Relaxed structures: Fm-3m Pt(110) on Pnma CsPbBr3(010)

6 cells of Pt(110) on 1 of CsPbBr3(010), with [001] along [001]; the film is strained by +1.0% and +0.9% in the plane and −0.9% along its normal. The learned potential PET-MAD placed the film on the substrate, for up to three pairs of terminations. DFT then relaxed up to 6 Å on each side of the interface, with the rest of the substrate held and the rest of the film rigid, and the same atoms of each slab alone.

The interface (24 Br, 8 Cs, 8 Pb and 54 Pt atoms), relaxed in r2SCAN+rVV10:
94
Lattice="7.9385 0 0 0 8.429 0 0 0 48" pbc="T T F"
Br 0.334 0.029 7.186
Br 3.622 4.257 7.19
Cs 7.91 3.66 7.473
Cs 4.011 7.874 7.473
Br 5.485 1.664 9.792
Br 6.424 5.88 9.795
Pb 3.96 4.213 10.113
Pb 0.011 8.424 10.109
Br 1.503 2.573 10.582
Br 2.468 6.785 10.582
Cs 3.791 0.582 13.144
Br 4.482 4.184 13.144
Cs 0.179 4.796 13.144
Br 7.426 8.398 13.144
Br 1.507 2.561 15.675
Br 2.463 6.776 15.675
Pb 0 0 16.084
Pb 3.969 4.215 16.084
Br 5.476 1.653 16.492
Br 6.432 5.868 16.492
Br 0.513 0.031 19.023
Cs 7.76 3.633 19.023
Br 3.457 4.245 19.023
Cs 4.148 7.847 19.023
Br 5.476 1.653 21.554
Br 6.432 5.868 21.554
Pb 0 0 21.962
Pb 3.969 4.215 21.962
Br 1.507 2.561 22.37
Br 2.463 6.776 22.37
Cs 4.004 0.367 24.726
Cs 0.063 4.875 24.731
Br 7.676 0.21 24.901
Br 4.342 4.023 24.938
Br 1.99 6.607 27.461
Br 5.906 6.598 27.497
Pb 7.903 0.525 28.211
Br 3.937 1.111 28.22
Br 7.914 3.656 28.191
Pb 3.952 4.236 28.197
Pt 2.077 1.008 29.988
Pt 5.803 1.01 29.989
Pt 1.828 3.769 29.98
Pt 6.048 3.766 29.983
Pt 1.955 6.601 29.987
Pt 5.923 6.599 30.004
Pt 3.936 5.166 31.208
Pt 7.91 8.036 31.208
Pt 7.908 5.234 31.346
Pt 7.908 2.313 31.353
Pt 3.938 2.464 31.355
Pt 3.939 7.97 31.35
Pt 1.953 6.602 32.63
Pt 5.923 6.602 32.638
Pt 1.974 0.972 32.718
Pt 5.904 0.973 32.719
Pt 1.93 3.804 32.714
Pt 5.942 3.804 32.716
Pt 3.936 5.205 34.035
Pt 7.908 7.999 34.034
Pt 3.937 2.404 34.08
Pt 7.907 2.375 34.08
Pt 7.907 5.216 34.078
Pt 3.938 7.99 34.079
Pt 1.953 0.984 35.437
Pt 5.922 0.984 35.437
Pt 1.953 3.794 35.437
Pt 5.922 3.794 35.437
Pt 1.953 6.604 35.437
Pt 5.922 6.604 35.437
Pt 3.938 2.389 36.786
Pt 7.907 2.389 36.786
Pt 3.938 5.199 36.786
Pt 7.907 5.199 36.786
Pt 3.938 8.008 36.786
Pt 7.907 8.008 36.786
Pt 1.955 0.984 38.148
Pt 5.924 0.984 38.148
Pt 1.955 3.794 38.148
Pt 5.924 3.794 38.148
Pt 1.955 6.604 38.148
Pt 5.924 6.604 38.148
Pt 3.944 2.387 39.652
Pt 7.913 2.387 39.652
Pt 3.944 5.197 39.652
Pt 7.913 5.197 39.652
Pt 3.944 8.007 39.652
Pt 7.913 8.007 39.652
Pt 1.961 0.981 40.796
Pt 5.931 0.981 40.796
Pt 1.961 3.791 40.796
Pt 5.931 3.791 40.796
Pt 1.961 6.601 40.796
Pt 5.931 6.601 40.796

The strained slab of Fm-3m Pt(110) alone (54 Pt atoms), relaxed in r2SCAN+rVV10:
54
Lattice="7.9385 0 0 0 8.429 0 0 0 24" pbc="T T F"
Pt 1.957 0.98 6.688
Pt 5.926 0.98 6.688
Pt 1.957 3.789 6.688
Pt 5.926 3.79 6.688
Pt 1.957 6.599 6.688
Pt 5.926 6.599 6.688
Pt 3.941 2.386 7.797
Pt 7.909 2.386 7.798
Pt 3.94 5.195 7.798
Pt 7.91 5.196 7.798
Pt 3.94 8.005 7.797
Pt 7.91 8.005 7.797
Pt 1.952 0.984 9.319
Pt 5.921 0.984 9.319
Pt 1.952 3.794 9.319
Pt 5.921 3.794 9.319
Pt 1.952 6.604 9.319
Pt 5.921 6.604 9.319
Pt 3.936 2.39 10.628
Pt 7.905 2.39 10.629
Pt 3.936 5.2 10.629
Pt 7.905 5.2 10.629
Pt 3.936 8.009 10.628
Pt 7.905 8.009 10.628
Pt 1.951 0.986 12.008
Pt 5.92 0.986 12.008
Pt 1.951 3.795 12.008
Pt 5.92 3.795 12.008
Pt 1.951 6.605 12.008
Pt 5.92 6.605 12.008
Pt 3.936 2.39 13.357
Pt 7.905 2.39 13.357
Pt 3.936 5.2 13.357
Pt 7.905 5.2 13.357
Pt 3.936 8.009 13.357
Pt 7.905 8.009 13.357
Pt 1.953 0.986 14.719
Pt 5.922 0.986 14.719
Pt 1.953 3.795 14.719
Pt 5.922 3.795 14.719
Pt 1.953 6.605 14.719
Pt 5.922 6.605 14.719
Pt 3.942 2.389 16.223
Pt 7.911 2.389 16.223
Pt 3.942 5.198 16.223
Pt 7.911 5.198 16.223
Pt 3.942 8.008 16.223
Pt 7.911 8.008 16.223
Pt 1.959 0.982 17.366
Pt 5.928 0.982 17.366
Pt 1.959 3.792 17.366
Pt 5.928 3.792 17.366
Pt 1.959 6.602 17.366
Pt 5.928 6.602 17.366

The interface (24 Br, 8 Cs, 8 Pb and 54 Pt atoms), relaxed in r2SCAN+rVV10:
94
Lattice="7.9385 0 0 0 8.429 0 0 0 48" pbc="T T F"
Br 1.505 2.503 7.046
Br 2.477 6.724 7.046
Pb 3.928 4.142 7.268
Pb 0.044 8.354 7.268
Br 5.606 1.722 7.827
Br 6.309 5.936 7.833
Br 0.515 0.004 10.094
Cs 7.768 3.653 10.145
Br 3.457 4.221 10.098
Cs 4.153 7.87 10.143
Br 5.476 1.653 12.691
Br 6.432 5.868 12.691
Pb 0 0 13.099
Pb 3.969 4.215 13.099
Br 1.507 2.561 13.507
Br 2.463 6.776 13.507
Cs 3.791 0.582 16.038
Br 4.482 4.184 16.038
Cs 0.179 4.796 16.038
Br 7.426 8.398 16.038
Br 1.507 2.561 18.569
Br 2.463 6.776 18.569
Pb 0 0 18.977
Pb 3.969 4.215 18.977
Br 5.476 1.653 19.386
Br 6.432 5.868 19.386
Br 0.513 0.031 21.916
Cs 7.76 3.633 21.916
Br 3.457 4.245 21.916
Cs 4.148 7.847 21.916
Br 6.347 5.895 24.294
Br 5.568 1.702 24.522
Pb 3.973 4.212 24.85
Br 2.407 6.681 24.902
Pb 0.02 8.347 24.868
Br 1.585 2.435 25.055
Cs 7.705 4.363 27.403
Cs 3.651 0.452 27.465
Br 4.177 4.836 27.832
Br 0.054 8.011 27.873
Pt 5.178 4.933 30.166
Pt 1.204 7.777 30.16
Pt 5.264 2.127 30.263
Pt 1.282 2.155 30.256
Pt 1.317 4.949 30.28
Pt 5.287 7.755 30.276
Pt 3.26 0.723 31.347
Pt 7.231 0.754 31.441
Pt 3.262 3.518 31.43
Pt 7.232 3.557 31.356
Pt 7.225 6.321 31.381
Pt 3.25 6.386 31.371
Pt 5.25 4.947 32.803
Pt 1.286 7.753 32.809
Pt 1.29 2.142 32.907
Pt 5.256 2.127 32.91
Pt 1.281 4.943 32.913
Pt 5.246 7.757 32.908
Pt 3.257 0.72 34.203
Pt 7.269 0.722 34.222
Pt 3.3 3.546 34.22
Pt 7.226 3.548 34.202
Pt 3.276 6.348 34.201
Pt 7.241 6.348 34.203
Pt 1.296 2.134 35.585
Pt 5.265 2.134 35.585
Pt 1.296 4.944 35.585
Pt 5.265 4.944 35.585
Pt 1.296 7.753 35.585
Pt 5.265 7.753 35.585
Pt 3.281 0.729 36.934
Pt 7.25 0.729 36.934
Pt 3.281 3.539 36.934
Pt 7.25 3.539 36.934
Pt 3.281 6.348 36.934
Pt 7.25 6.348 36.934
Pt 1.298 2.134 38.296
Pt 5.267 2.134 38.296
Pt 1.298 4.944 38.296
Pt 5.267 4.944 38.296
Pt 1.298 7.753 38.296
Pt 5.267 7.753 38.296
Pt 3.287 0.727 39.8
Pt 7.256 0.727 39.8
Pt 3.287 3.537 39.8
Pt 7.256 3.537 39.8
Pt 3.287 6.347 39.8
Pt 7.256 6.347 39.8
Pt 1.304 2.131 40.944
Pt 5.273 2.131 40.944
Pt 1.304 4.941 40.944
Pt 5.273 4.941 40.944
Pt 1.304 7.75 40.944
Pt 5.273 7.75 40.944

The slab of Pnma CsPbBr3(010) alone (24 Br, 8 Cs and 8 Pb atoms), relaxed in r2SCAN+rVV10:
40
Lattice="7.9385 0 0 0 8.429 0 0 0 34.56" pbc="T T F"
Br 1.505 2.503 6.872
Br 2.477 6.724 6.872
Pb 3.928 4.142 7.095
Pb 0.044 8.354 7.095
Br 5.606 1.722 7.654
Br 6.309 5.936 7.66
Br 0.515 0.004 9.921
Br 3.457 4.221 9.925
Cs 7.768 3.653 9.971
Cs 4.153 7.87 9.97
Br 5.476 1.653 12.517
Br 6.432 5.868 12.517
Pb 0 0 12.925
Pb 3.969 4.215 12.925
Br 1.507 2.561 13.334
Br 2.463 6.776 13.334
Cs 3.791 0.582 15.865
Br 4.482 4.184 15.865
Cs 0.179 4.796 15.865
Br 7.426 8.398 15.865
Br 1.507 2.561 18.396
Br 2.463 6.776 18.396
Pb 0 0 18.804
Pb 3.969 4.215 18.804
Br 5.476 1.653 19.212
Br 6.432 5.868 19.212
Br 0.513 0.031 21.743
Cs 7.76 3.633 21.743
Br 3.457 4.245 21.743
Cs 4.148 7.847 21.743
Br 5.481 1.664 24.28
Br 6.419 5.879 24.278
Pb 7.922 0.014 24.747
Pb 3.976 4.23 24.748
Br 1.527 2.541 25.063
Br 2.432 6.754 25.064
Cs 3.926 0.554 27.359
Cs 0.025 4.764 27.359
Br 4.317 4.167 27.685
Br 7.576 8.382 27.682
